Relaxed structures: amorphous Sb25Ge12.5Se34.4S28.1

A learned potential made each cell by melting and quenching, and set its density. DFT then relaxed only the atoms.

A cell of the glass (Ge10S22Sb20Se27), relaxed in r2SCAN-D3:
79
Lattice="13.3148 0 0 0 13.3148 0 0 0 13.3148" pbc="T T T"
Sb 8.526 4.515 0.083
S 12.303 10.346 0.098
Sb 3.498 2.472 0.246
Se 2.731 10.896 0.541
S 1.448 1.243 0.886
Sb 0.114 3.321 0.855
Se 8.066 1.998 1.016
Se 2.35 4.675 1.15
S 12.565 6.605 1.135
Sb 10.659 8.045 1.848
Se 2.069 9.066 1.845
S 6.293 12.605 2.021
Se 7.073 5.392 2.051
Se 6.012 8.573 2.1
Sb 0.141 10.808 2.277
Sb 9.073 12.966 2.434
Se 11.785 0.201 2.635
Ge 7.04 3.167 2.818
Ge 6.502 10.723 3.033
Se 12.383 3.46 3.243
Ge 12.412 5.825 3.234
Se 4.872 2.483 3.435
S 11.805 9.414 3.466
Ge 3.67 4.727 3.615
S 10.334 6.462 3.731
S 8.644 10.725 3.803
S 0.834 6.753 4.294
Se 2.283 13.294 4.381
S 8.458 3.116 4.557
Ge 8.757 0.893 4.796
Sb 12.769 0.643 4.997
Se 5.406 10.262 5.109
Se 5.788 6.118 5.315
Se 2.438 3.54 5.446
Sb 2.306 11.077 5.516
S 13.065 11.464 5.459
S 6.879 0.272 5.857
S 10.388 0.347 6.191
Sb 7.527 11.276 6.259
Sb 1.079 5.536 6.424
Se 12.025 4.382 6.531
Sb 5.555 3.814 6.72
Sb 8.576 6.23 6.965
Sb 11.424 10.401 6.972
S 3.32 8.362 7.262
Ge 5.081 7.047 7.372
S 12.943 8.525 7.421
Se 7.825 4.037 8.05
S 2.313 11.664 7.961
Se 7.057 8.11 8.133
Se 4.575 1.449 8.38
S 4.423 5.233 8.499
Se 6.11 11.158 8.708
Ge 11.517 5.008 8.768
Se 0.742 1.454 8.878
S 9.982 6.62 9.006
S 12.243 11.557 8.954
Sb 3.554 9.978 9.139
Sb 10.201 12.754 9.67
Se 10.553 3.107 9.809
Sb 12.432 8.31 9.838
Ge 5.545 13.131 9.825
Ge 2.811 1.544 9.999
Se 0.041 5.84 9.989
Se 9.335 10.533 10.639
Sb 6.592 6.059 10.68
Se 1.433 8.866 10.927
Sb 12.696 2.309 10.966
S 7.234 0.464 11.113
Se 3.595 12.939 11.242
S 2.782 3.33 11.292
Se 11.372 0.261 11.867
S 6.756 3.908 11.863
Sb 0.822 11.166 12.041
Se 4.595 7.118 12.073
S 5.868 10.479 12.135
Se 8.261 7.459 12.323
Sb 7.919 11.766 12.431
Ge 6.227 8.491 13.065

A cell of the glass (Ge10S23Sb20Se28), relaxed in r2SCAN-D3:
81
Lattice="13.4257 0 0 0 13.4257 0 0 0 13.4257" pbc="T T T"
Ge 7.784 8.955 0.18
Sb 11.767 9.392 0.419
Sb 9.61 1.857 0.461
Sb 7.243 4.538 0.861
S 9.633 8.454 1.285
S 8.257 12.264 1.399
S 12.979 0.301 1.466
S 4.113 5.891 1.48
S 6.078 9.44 1.552
Se 3.748 0.729 2.165
Se 7.667 2.2 2.187
Sb 0.981 11.911 2.23
S 1.42 3.45 2.363
S 2.288 8.878 2.443
Ge 6.682 11.262 2.614
Se 12.635 6.559 2.666
Se 11.257 3.162 2.881
Se 8.062 5.846 2.922
Se 12.327 10.303 2.874
Ge 3.521 7.174 3.198
Ge 2.375 2.003 3.674
Se 10.007 0.074 3.944
Sb 4.623 12.41 3.888
Sb 13.181 4.454 4.086
Sb 0.494 8.268 4.091
Sb 9.077 3.797 4.16
S 7.846 10.378 4.303
S 5.264 4.125 4.449
Se 5.257 7.939 4.636
S 2.24 6.163 4.689
S 0.99 0.789 4.979
Se 6.453 0.304 5.22
Ge 8.402 12.325 5.173
Se 3.886 2.687 5.413
Se 10.783 7.693 5.819
Se 10.855 5.335 5.961
Sb 11.437 13.239 6.118
Sb 4.743 5.899 6.173
S 7.378 5.891 6.467
S 10.701 2.066 6.83
S 3.64 11.125 7.017
Sb 7.629 8.279 7.168
Se 9.436 11.915 7.244
Sb 1.713 1.532 7.396
S 0.437 3.593 7.643
Se 6.928 2.352 7.929
Se 2.024 8.058 7.874
Sb 4.702 13.22 7.857
Ge 11.138 7.989 8.193
Sb 8.422 4.471 8.405
Ge 12.189 2.357 8.474
Ge 3.802 9.483 8.506
Se 13.264 0.246 8.72
Se 5.546 7.891 8.686
Se 12.175 10.024 8.784
Se 3.448 3.696 9.232
Se 12.472 6.384 9.276
Se 9.038 7.704 9.263
Se 6.505 11.965 9.276
Sb 0.511 8.42 9.93
S 3.394 0.097 9.992
Sb 5.712 2.792 10.173
Se 11.043 3.143 10.334
Se 6.894 5.097 10.337
S 3.518 10.015 10.685
Ge 4.677 11.925 10.797
S 3.709 6.385 11.221
S 1.178 1.905 11.735
Se 7.896 10.308 11.671
Se 8.316 0.838 11.768
Sb 2.87 3.963 11.829
Se 0.71 5.342 12.079
Sb 12.746 3.203 12.455
Sb 12.95 12.866 12.577
S 6.89 7.093 12.803
S 10.95 11.392 12.81
Ge 7.399 12.362 12.766
S 5.157 12.463 12.903
S 9.402 4.157 13.103
Sb 4.367 7.615 13.123
Se 1.35 11.114 13.205

A cell of the glass (Ge10S22Sb20Se27), relaxed in r2SCAN-D3:
79
Lattice="13.3148 0 0 0 13.3148 0 0 0 13.3148" pbc="T T T"
S 11.208 1.568 0.034
Se 12.145 7.462 0.126
S 11.461 10.949 0.07
Sb 2.068 2.708 0.308
Se 2.601 5.245 0.437
Se 8.024 9.243 0.508
Se 6.601 5.311 1.001
Sb 10.273 3.613 1.085
Ge 9.743 10.567 1.468
Se 4.126 8.189 1.583
Sb 12.863 9.449 1.633
Se 5.79 12.954 1.562
Sb 6.275 2.272 1.658
Ge 4.439 5.81 1.831
Ge 3.451 13.063 1.847
Se 9.031 12.715 2.141
S 12.425 3.591 2.354
Sb 6.217 9.493 2.421
Se 2.93 1.949 2.66
Se 12.738 13.11 2.885
Se 8.743 2.446 3.02
S 10.853 9.575 3.121
S 0.299 7.112 3.315
Se 2.891 11.351 3.369
Se 10.068 6.261 3.545
Ge 12.24 5.351 3.682
Se 4.44 4.827 3.922
S 7.176 7.872 3.958
Sb 8.288 4.691 4.64
Sb 1.302 12.954 4.699
Sb 11.401 12.174 4.908
S 5.988 1.413 5.007
Sb 5.765 12.144 5.129
Sb 5.155 7.241 5.279
Sb 1.559 6.51 5.426
S 13.233 4.683 5.572
S 0.121 11.007 5.664
Se 11.929 0.859 6.595
Sb 9.446 1.503 6.613
Se 9.884 4.06 6.574
S 5.317 9.559 6.648
Se 7.912 11.985 6.612
Ge 4.578 1.472 6.715
Se 2.572 2.706 6.674
S 3.981 12.643 6.764
Se 6.782 6.035 6.877
Sb 7.654 9.477 7.321
Se 0.606 8.116 7.391
S 3.465 5.991 7.986
Se 5.569 2.291 8.699
Se 10.517 11.025 8.655
Sb 12.714 5.479 8.974
Ge 5.474 6.864 8.962
Se 10.766 7.234 9.007
Ge 2.173 7.443 9.076
Sb 13.057 11.519 9.146
Se 8.936 1.455 9.188
Sb 3.136 2.943 9.232
Sb 4.927 10.846 9.412
Se 2.392 0.377 9.688
S 7.16 9.841 9.742
Sb 9.374 5.162 9.946
Ge 10.194 12.964 9.993
S 12.282 0.109 10.529
S 5.96 5.107 10.473
Se 3.378 8.943 10.495
S 11.49 4.122 10.65
S 1.008 6.315 10.62
S 0.015 9.726 10.827
Sb 11.113 9.009 11.574
S 5.282 11.987 11.613
Ge 3.586 0.086 11.684
S 8.976 12.221 11.748
S 9.045 6.266 12.113
Sb 6.634 6.744 12.135
S 4.198 2.163 12.397
Se 7.735 2.199 12.799
Ge 9.282 0.474 13.287
Se 2.013 12.641 13.304

A cell of the glass (Ge10S23Sb20Se28), relaxed in r2SCAN-D3:
81
Lattice="13.4257 0 0 0 13.4257 0 0 0 13.4257" pbc="T T T"
S 3.502 11.785 0.208
S 3.882 2.012 0.302
Se 5.978 9.543 0.262
S 10.144 1.493 0.494
Sb 12.621 7.616 0.464
Se 0.645 0.479 1.027
Ge 4.687 0.041 1.064
S 6.912 0.002 1.1
S 11.459 5.01 1.237
Ge 13.274 11.703 1.351
S 11.046 11.725 1.458
S 7.513 6.233 1.588
Se 1.384 7.078 1.728
Sb 13.376 3.923 2.414
Se 11.232 8.403 2.507
Ge 9.838 1.752 2.643
S 8.22 3.309 2.644
Sb 3.285 11.002 2.57
S 8.321 10.244 2.736
Se 4.114 4.886 2.869
S 0.864 11.078 3.202
S 4.144 13.22 3.212
Ge 6.018 6.24 3.269
Sb 10.84 6.056 3.43
Ge 10.023 11.522 3.412
Se 5.314 8.437 3.684
Se 11.824 2.272 3.812
Se 8.998 0.094 4.144
S 13.157 5.639 4.224
Se 1.928 2.432 4.615
Ge 7.43 3.428 4.699
Sb 7.568 9.228 4.813
Ge 3.971 3.62 4.861
S 5.622 2.175 5.133
S 7.022 5.583 5.152
Se 11.326 10.601 5.16
Se 6.76 11.447 5.794
S 3.075 10.649 5.912
Se 8.918 2.647 6.317
Sb 1.751 12.672 6.352
Sb 1.136 3.968 6.617
Se 11.318 7.39 6.68
S 3.503 4.674 6.797
Sb 11.303 12.509 6.924
S 5.588 8.314 7.429
Sb 11.078 4.896 7.56
Sb 4.972 10.706 7.555
Se 1.736 7.507 7.749
S 3.598 0.145 7.762
Se 0.038 11.594 8.067
S 0.632 2.034 8.185
Sb 9.544 8.235 8.356
Sb 7.756 3.354 8.518
Se 9.603 11.219 8.5
S 9.084 5.508 8.884
Sb 4.012 7.321 9.044
Ge 2.45 1.37 9.207
Se 9.652 1.95 9.392
Se 12.64 4.966 9.603
Sb 0.991 8.853 9.832
Se 3.815 3.25 9.868
Se 3.537 9.589 10.256
Se 11.202 8.245 10.362
Sb 11.06 10.856 10.75
Se 5.772 13.161 10.869
S 2.144 0.093 11.002
Se 11.978 0.753 10.987
Sb 11.437 3.323 11.285
Se 7.415 7.199 11.312
Sb 6.906 9.781 11.279
Se 1.348 6.819 11.458
Sb 5.067 1.958 11.642
S 7.102 3.061 12.105
Ge 0.523 1.138 12.193
Se 0.568 3.459 12.386
Se 9.039 10.821 12.389
Sb 8.15 0.664 12.463
Se 0.085 10.181 12.979
Sb 2.822 8.056 13.199
S 4.403 6.129 13.264
Ge 6.32 7.23 13.412

A cell of the glass (Ge10S22Sb20Se27), relaxed in r2SCAN-D3:
79
Lattice="13.3148 0 0 0 13.3148 0 0 0 13.3148" pbc="T T T"
S 6.322 12.978 0.182
Ge 0.702 0.016 0.294
Se 9.518 3.159 0.367
Se 7.91 9.883 0.44
Se 11.748 9.873 0.618
S 2.203 1.621 0.672
Se 1.688 11.22 0.661
Sb 0.645 3.502 1.038
Ge 13.269 8.171 1.119
Se 12.1 0.401 1.62
Sb 4.305 12.99 1.683
Sb 7.477 3.661 1.911
Se 12.145 6.215 1.937
S 5.051 7.711 1.915
S 8.258 6.045 2.134
Se 2.488 4.883 2.271
Sb 9.903 9.181 2.407
S 9.361 11.589 2.691
S 4.903 1.762 2.877
Se 1.346 8.621 2.965
Ge 6.62 6.969 3.309
S 5.312 11.631 3.487
Sb 0.729 6.217 3.726
Ge 13.091 0.706 3.771
Se 1.793 12.808 4.095
S 7.324 8.904 4.158
Sb 6.476 0.318 4.251
Se 0.152 2.896 4.393
Ge 10.225 11.679 4.72
Se 5.43 5.537 4.796
Se 11.259 9.55 4.822
S 11.383 0.187 5.191
Sb 2.847 1.638 5.374
S 2.54 8.645 5.952
Se 9.064 5.971 6.073
Se 8.237 11.744 6.097
Sb 8.665 8.624 6.259
Se 5.134 0.584 6.442
Ge 6.791 5.93 6.724
Sb 2.592 10.958 6.912
Se 9.029 2.474 6.971
Sb 0.11 8.227 7.044
S 1.689 0.796 7.449
Se 2.642 4.488 7.446
S 6.487 7.928 7.622
Se 0.096 10.734 7.731
Se 12.201 4.675 7.756
Ge 3.858 7.815 7.901
Sb 7.934 0.327 7.996
Sb 11.404 2.197 7.992
S 6.44 4.307 8.192
S 10.928 8.198 8.448
Se 3.913 10.007 8.934
Sb 1.737 2.621 9.092
Ge 4.387 4.578 9.062
Sb 10.325 5.87 9.103
S 10.081 12.824 9.056
S 1 7.305 9.15
Se 4.142 2.532 10.157
Se 7.022 11.028 10.259
Se 4.312 6.487 10.48
Sb 12.545 8.339 10.53
Se 11.099 2.665 10.631
S 7.591 1.583 10.699
Ge 9.694 0.773 10.851
Se 3.668 12.819 11.079
S 11.415 6.339 11.314
Sb 1.693 11.165 11.352
S 0.183 13.165 11.433
Sb 9.214 10.499 11.553
Sb 8.082 3.853 11.65
Ge 5.478 11.61 11.978
S 1.312 4.415 12.073
S 1.18 7.985 12.548
S 4.495 9.695 12.66
Se 9.854 12.728 12.747
Sb 2.886 6.061 12.795
Sb 6.236 7.974 13.091
Se 5.922 3.862 13.173

A cell of the glass (Ge10S23Sb20Se28), relaxed in r2SCAN-D3:
81
Lattice="13.4257 0 0 0 13.4257 0 0 0 13.4257" pbc="T T T"
Sb 5.83 9.744 0.085
S 6.265 0.878 0.195
S 11.446 6.292 0.516
Se 4.119 7.759 0.489
Se 9.9 1.714 0.593
S 12.729 12.71 0.595
S 13.214 3.002 0.724
Sb 2.134 3.697 0.759
Se 8.904 11.65 0.769
Ge 8.111 0.364 1.342
Sb 12.872 10.378 1.271
Sb 4.492 13.113 1.406
S 5.628 11.058 2.138
Se 7.199 7.681 2.405
S 11.111 9.529 2.748
Sb 6.051 5.049 2.802
Sb 1.719 7.925 2.938
Se 1.217 10.996 3.074
S 2.022 5.425 3.248
Sb 9.43 6.464 3.283
Se 1.489 1.301 3.366
S 8.271 4.28 3.459
Ge 5.462 0.756 3.644
Se 7.832 0.626 3.682
Se 4.581 2.93 3.873
Se 11.709 4.357 3.92
Se 11.345 13.168 4
Ge 0.262 12.887 4.237
Se 3.773 8.85 4.254
Sb 10.304 10.868 4.649
Ge 0.257 5.421 4.667
Se 0.048 7.739 4.962
S 5.599 5.845 5.131
Sb 6.677 8.1 5.066
S 9.032 7.376 5.527
Se 4.589 12.965 5.481
Sb 2.693 1.304 5.746
Sb 12.448 2.578 5.744
Sb 3.326 7.22 6.251
S 11.99 10.503 6.418
S 0.899 13.02 6.358
S 0.722 4.274 6.485
Se 7.145 2.673 6.865
Se 8.66 12.668 7.152
Se 2.311 9.808 7.271
Se 10.751 2.976 7.59
S 5.28 7.517 7.588
Se 3.903 4.184 7.671
Sb 10.953 8.901 7.987
S 7.693 9.287 8.04
Se 4.078 11.004 8.246
Ge 6.114 3.933 8.54
Sb 7.021 0.718 8.6
Sb 11.006 0.617 8.668
Se 13.013 7.609 8.885
Ge 8.509 11.102 8.986
Se 7.76 5.5 9.108
S 2.778 0.731 9.261
Ge 1.231 9.224 9.328
Sb 5.649 9.313 9.481
Se 2.698 4.6 9.658
Se 10.659 10.708 9.884
Se 9.036 1.324 10.222
Ge 3.468 2.5 10.412
S 5.713 2.785 10.469
S 2.774 8.058 10.452
Se 6.818 11.634 10.513
S 0.509 10.857 10.6
S 12.645 1.232 10.679
Se 11.292 4.426 11.035
Sb 1.229 13.39 11.15
Sb 6.883 6.387 11.374
S 9.006 7.653 11.544
S 4.063 10.99 12.248
Ge 9.897 5.797 12.394
S 2.927 1.913 12.484
Se 1.473 5.629 12.55
Sb 2.384 9.231 12.582
Sb 10.61 13.008 12.698
Ge 12.716 4.766 12.884
Se 7.924 4.661 13.034
